Relaxed structures: P-3m1 PtSe2(0001) on Pm-3m CoAl(110)

11 cells of PtSe2(0001) on 12 of CoAl(110), with [5-4-10] along [1-11]; the film is strained by +4.1% and −2.4% in the plane and −0.9% along its normal. The learned potential PET-MAD placed the film on the substrate, for up to three pairs of terminations. DFT then relaxed up to 6 Å on each side of the interface, with the rest of the substrate held and the rest of the film rigid, and the same atoms of each slab alone.

The interface (72 Al, 72 Co, 33 Pt and 66 Se atoms), relaxed in r2SCAN+rVV10:
243
Lattice="5.633 7.9663 0 -11.266 7.9663 0 0 0 38.4" pbc="T T F"
Al -4.224 3.988 6.603
Al -1.408 3.988 6.603
Al 1.409 3.988 6.603
Al -9.857 7.971 6.603
Al -7.041 7.971 6.603
Al -4.224 7.971 6.603
Al -1.408 7.971 6.603
Al 1.409 7.971 6.603
Al 4.225 7.971 6.603
Al -7.041 11.954 6.603
Al -4.224 11.954 6.603
Al -1.408 11.954 6.603
Co -2.816 1.994 6.761
Co 0.001 1.994 6.761
Co -8.449 5.978 6.761
Co -5.632 5.978 6.761
Co -2.816 5.978 6.761
Co 0.001 5.978 6.761
Co 2.817 5.978 6.761
Co -8.449 9.961 6.761
Co -5.632 9.961 6.761
Co -2.816 9.961 6.761
Co 0.001 9.961 6.761
Co -5.632 13.944 6.761
Co 0 -0.001 8.698
Al -1.408 1.991 8.652
Al 1.408 1.991 8.652
Co -5.633 3.982 8.698
Co -2.816 3.982 8.698
Co 0.001 3.982 8.698
Co 2.817 3.982 8.698
Al -7.041 5.974 8.652
Al -4.225 5.974 8.652
Al -1.408 5.974 8.652
Al 1.408 5.974 8.652
Al 4.225 5.974 8.652
Co -8.449 7.966 8.698
Co -5.633 7.966 8.698
Co -2.816 7.966 8.698
Co 0.001 7.966 8.698
Co 2.817 7.966 8.698
Al -7.041 9.957 8.652
Al -4.225 9.957 8.652
Al -1.408 9.957 8.652
Al 1.408 9.957 8.652
Co -5.633 11.949 8.698
Co -2.816 11.949 8.698
Al -4.225 13.941 8.652
Al -4.225 3.983 10.646
Al -1.409 3.983 10.646
Al 1.408 3.983 10.646
Al -9.858 7.966 10.646
Al -7.042 7.966 10.646
Al -4.225 7.966 10.646
Al -1.409 7.966 10.646
Al 1.408 7.966 10.646
Al 4.224 7.966 10.646
Al -7.042 11.949 10.646
Al -4.225 11.949 10.646
Al -1.409 11.949 10.646
Co -2.816 1.992 10.655
Co 0 1.992 10.655
Co -8.449 5.975 10.655
Co -5.633 5.975 10.655
Co -2.816 5.975 10.655
Co 0 5.975 10.655
Co 2.817 5.975 10.655
Co -8.449 9.958 10.655
Co -5.633 9.958 10.655
Co -2.816 9.958 10.655
Co 0 9.958 10.655
Co -5.633 13.941 10.655
Al -1.405 1.983 12.642
Co -5.632 3.985 12.632
Co -2.817 3.977 12.632
Al -7.039 5.984 12.634
Al -4.225 5.978 12.623
Al -1.408 5.963 12.629
Al 1.411 5.965 12.647
Co -5.635 7.977 12.646
Co -2.817 7.965 12.628
Co 0.004 7.955 12.638
Co 2.817 7.958 12.649
Al 1.412 9.95 12.626
Al -4.225 9.968 12.63
Al -1.406 9.955 12.618
Co -2.812 11.955 12.64
Al -4.218 13.947 12.648
Co 0.005 3.974 12.657
Co 2.817 3.983 12.67
Al 4.226 5.975 12.652
Co -11.259 7.966 12.662
Co -8.444 7.973 12.664
Al -9.852 9.957 12.657
Al -7.041 9.968 12.652
Co -5.632 11.959 12.658
Co 0.002 1.977 14.64
Al -4.237 3.984 14.612
Al -1.421 3.954 14.64
Co -0.017 5.944 14.616
Co -8.416 5.972 14.633
Co -5.62 6.005 14.603
Co -2.829 5.959 14.589
Co 2.809 5.979 14.644
Al -1.412 7.939 14.604
Al -4.21 7.989 14.619
Co -0.001 9.943 14.579
Co 2.799 9.947 14.604
Co -5.615 9.993 14.623
Co -2.799 9.955 14.583
Al -1.388 11.952 14.616
Co -5.617 13.95 14.638
Al 1.413 3.973 14.703
Al -9.834 7.967 14.69
Al -7.028 7.987 14.671
Al 1.4 7.952 14.656
Al 4.223 7.962 14.665
Co -8.438 9.965 14.668
Al -7.039 11.967 14.691
Al -4.197 11.967 14.653
Co -5.627 3.99 16.546
Co -2.776 7.971 16.534
Al -1.383 9.923 16.543
Al -1.454 1.965 16.619
Co -2.907 3.946 16.564
Al -1.465 5.889 16.587
Al -6.967 6.001 16.634
Al 1.344 5.964 16.63
Al 4.232 5.99 16.643
Al -4.24 6.065 16.59
Co -0.091 7.928 16.585
Co 2.783 7.943 16.627
Co -5.557 8.05 16.611
Al -4.162 10.014 16.589
Al 1.347 9.951 16.592
Co -2.702 11.953 16.588
Al -4.174 13.952 16.626
Al 1.392 1.978 16.665
Co -0.074 3.936 16.664
Co -8.377 7.966 16.662
Al -6.987 9.996 16.653
Co -8.433 11.961 16.701
Co -5.566 11.996 16.663
Co -5.628 15.921 16.675
Se -3.957 4.677 18.556
Se -1.172 7.374 18.658
Se 2.145 8.973 18.696
Se -4.954 8.526 18.83
Se -1.794 11.066 18.775
Se -0.521 3.629 18.915
Se 2.458 5.529 18.873
Se -8.472 10.115 18.896
Se -5.372 12.189 18.918
Se -7.956 6.618 18.992
Se 5.529 7.896 18.952
Pt -2.662 8.906 20.037
Pt -2.026 5.237 20.12
Pt -1.529 1.601 20.18
Pt 0.433 11.129 20.15
Pt -5.759 6.733 20.323
Pt 1 7.4 20.254
Pt -6.237 10.275 20.258
Pt -3.198 12.531 20.256
Pt -6.69 13.898 20.255
Pt 1.506 3.798 20.401
Pt -9.309 8.173 20.399
Se -3.004 3.267 21.347
Se -3.469 6.875 21.331
Se -0.475 9.177 21.318
Se -4.003 10.475 21.438
Se -6.627 4.805 21.52
Se 3.192 7.626 21.494
Se 0.548 1.864 21.634
Se 0.06 5.547 21.555
Se -7.563 11.97 21.599
Se -4.587 14.116 21.606
Se -7.167 8.438 21.651
Se -0.852 3.461 24.02
Se -4.436 4.91 24.02
Se 2.221 5.634 24.02
Se -8.021 6.358 24.02
Se -1.364 7.082 24.02
Se 5.293 7.806 24.02
Se -4.949 8.531 24.02
Se 1.709 9.255 24.02
Se -8.533 9.979 24.02
Se -1.876 10.703 24.02
Se -5.461 12.152 24.02
Pt -1.731 1.51 25.311
Pt 1.341 3.683 25.311
Pt -2.244 5.131 25.311
Pt -5.828 6.58 25.311
Pt 0.829 7.304 25.311
Pt -9.413 8.028 25.311
Pt -2.756 8.753 25.311
Pt -6.34 10.201 25.311
Pt 0.317 10.925 25.311
Pt -3.268 12.374 25.311
Pt -6.852 13.822 25.311
Se 0.462 1.732 26.6
Se -3.122 3.18 26.6
Se -0.05 5.353 26.6
Se -3.635 6.801 26.6
Se 3.023 7.525 26.6
Se -7.219 8.249 26.6
Se -0.562 8.974 26.6
Se -4.147 10.422 26.6
Se -7.731 11.871 26.6
Se -1.074 12.595 26.6
Se -4.659 14.043 26.6
Se -1.007 3.349 29.275
Se -4.592 4.797 29.275
Se 2.065 5.522 29.275
Se -8.177 6.246 29.275
Se -1.519 6.97 29.275
Se 5.138 7.694 29.275
Se -5.104 8.418 29.275
Se 1.553 9.143 29.275
Se -8.689 9.867 29.275
Se -2.032 10.591 29.275
Se -5.616 12.04 29.275
Pt -1.892 1.394 30.549
Pt 1.181 3.567 30.549
Pt -2.404 5.015 30.549
Pt -5.989 6.463 30.549
Pt 0.669 7.188 30.549
Pt -9.573 7.912 30.549
Pt -2.916 8.636 30.549
Pt -6.501 10.085 30.549
Pt 0.157 10.809 30.549
Pt -3.428 12.257 30.549
Pt -7.013 13.706 30.549
Se 0.295 1.611 31.841
Se -3.289 3.06 31.841
Se -0.217 5.232 31.841
Se -3.801 6.681 31.841
Se 2.856 7.405 31.841
Se -7.386 8.129 31.841
Se -0.729 8.853 31.841
Se -4.314 10.302 31.841
Se -7.898 11.75 31.841
Se -1.241 12.474 31.841
Se -4.826 13.923 31.841

The strained slab of P-3m1 PtSe2(0001) alone (33 Pt and 66 Se atoms), relaxed in r2SCAN+rVV10:
99
Lattice="5.633 7.9663 0 -11.266 7.9663 0 0 0 26.88" pbc="T T F"
Se -0.645 3.577 6.91
Se -4.23 5.026 6.911
Se 2.427 5.75 6.91
Se -7.816 6.474 6.911
Se -1.157 7.198 6.911
Se 5.499 7.921 6.91
Se -4.742 8.646 6.911
Se 1.915 9.371 6.911
Se -8.327 10.095 6.911
Se -1.669 10.82 6.911
Se -5.255 12.267 6.909
Pt -1.529 1.623 8.204
Pt 1.543 3.796 8.204
Pt -2.042 5.244 8.204
Pt -5.628 6.693 8.204
Pt 1.031 7.417 8.204
Pt -9.212 8.141 8.205
Pt -2.554 8.866 8.204
Pt -6.139 10.313 8.204
Pt 0.519 11.038 8.204
Pt -3.068 12.486 8.204
Pt -6.651 13.934 8.204
Se 0.657 1.84 9.48
Se -2.928 3.287 9.479
Se -6.514 4.735 9.479
Se 0.145 5.461 9.479
Se -3.441 6.908 9.478
Se 3.217 7.633 9.479
Se -7.026 8.357 9.479
Se -0.367 9.082 9.479
Se -3.952 10.529 9.48
Se -7.537 11.978 9.479
Se -4.465 14.151 9.479
Se -0.814 3.46 12.15
Se -4.399 4.908 12.15
Se 2.258 5.632 12.15
Se -7.984 6.356 12.15
Se -1.327 7.081 12.15
Se 5.331 7.805 12.15
Se -4.911 8.529 12.15
Se 1.746 9.253 12.15
Se -8.496 9.977 12.15
Se -1.839 10.702 12.15
Se -5.423 12.15 12.15
Pt -1.694 1.509 13.44
Pt 1.379 3.681 13.44
Pt -2.206 5.13 13.44
Pt -5.791 6.578 13.44
Pt 0.867 7.302 13.44
Pt -9.375 8.027 13.44
Pt -2.718 8.751 13.44
Pt -6.303 10.199 13.44
Pt 0.354 10.924 13.44
Pt -3.23 12.372 13.44
Pt -6.815 13.82 13.44
Se 0.5 1.73 14.729
Se -3.085 3.179 14.729
Se -0.012 5.351 14.729
Se -3.597 6.8 14.729
Se 3.06 7.524 14.729
Se -7.182 8.248 14.729
Se -0.525 8.972 14.729
Se -4.109 10.421 14.729
Se -7.694 11.869 14.729
Se -1.037 12.593 14.729
Se -4.621 14.042 14.729
Se -0.97 3.347 17.405
Se -4.555 4.796 17.405
Se 2.103 5.52 17.405
Se -8.139 6.244 17.405
Se -1.482 6.968 17.405
Se 5.175 7.693 17.405
Se -5.067 8.417 17.405
Se 1.591 9.141 17.405
Se -8.651 9.865 17.405
Se -1.994 10.589 17.405
Se -5.579 12.038 17.405
Pt -1.854 1.393 18.678
Pt 1.218 3.565 18.678
Pt -2.366 5.013 18.678
Pt -5.951 6.462 18.678
Pt 0.706 7.186 18.678
Pt -9.536 7.91 18.678
Pt -2.879 8.634 18.678
Pt -6.463 10.083 18.678
Pt 0.194 10.807 18.678
Pt -3.391 12.256 18.678
Pt -6.975 13.704 18.678
Se 0.333 1.61 19.971
Se -3.252 3.058 19.971
Se -0.179 5.231 19.971
Se -3.764 6.679 19.971
Se 2.893 7.403 19.971
Se -7.349 8.127 19.971
Se -0.691 8.852 19.971
Se -4.276 10.3 19.971
Se -7.861 11.749 19.971
Se -1.203 12.473 19.971
Se -4.788 13.921 19.971
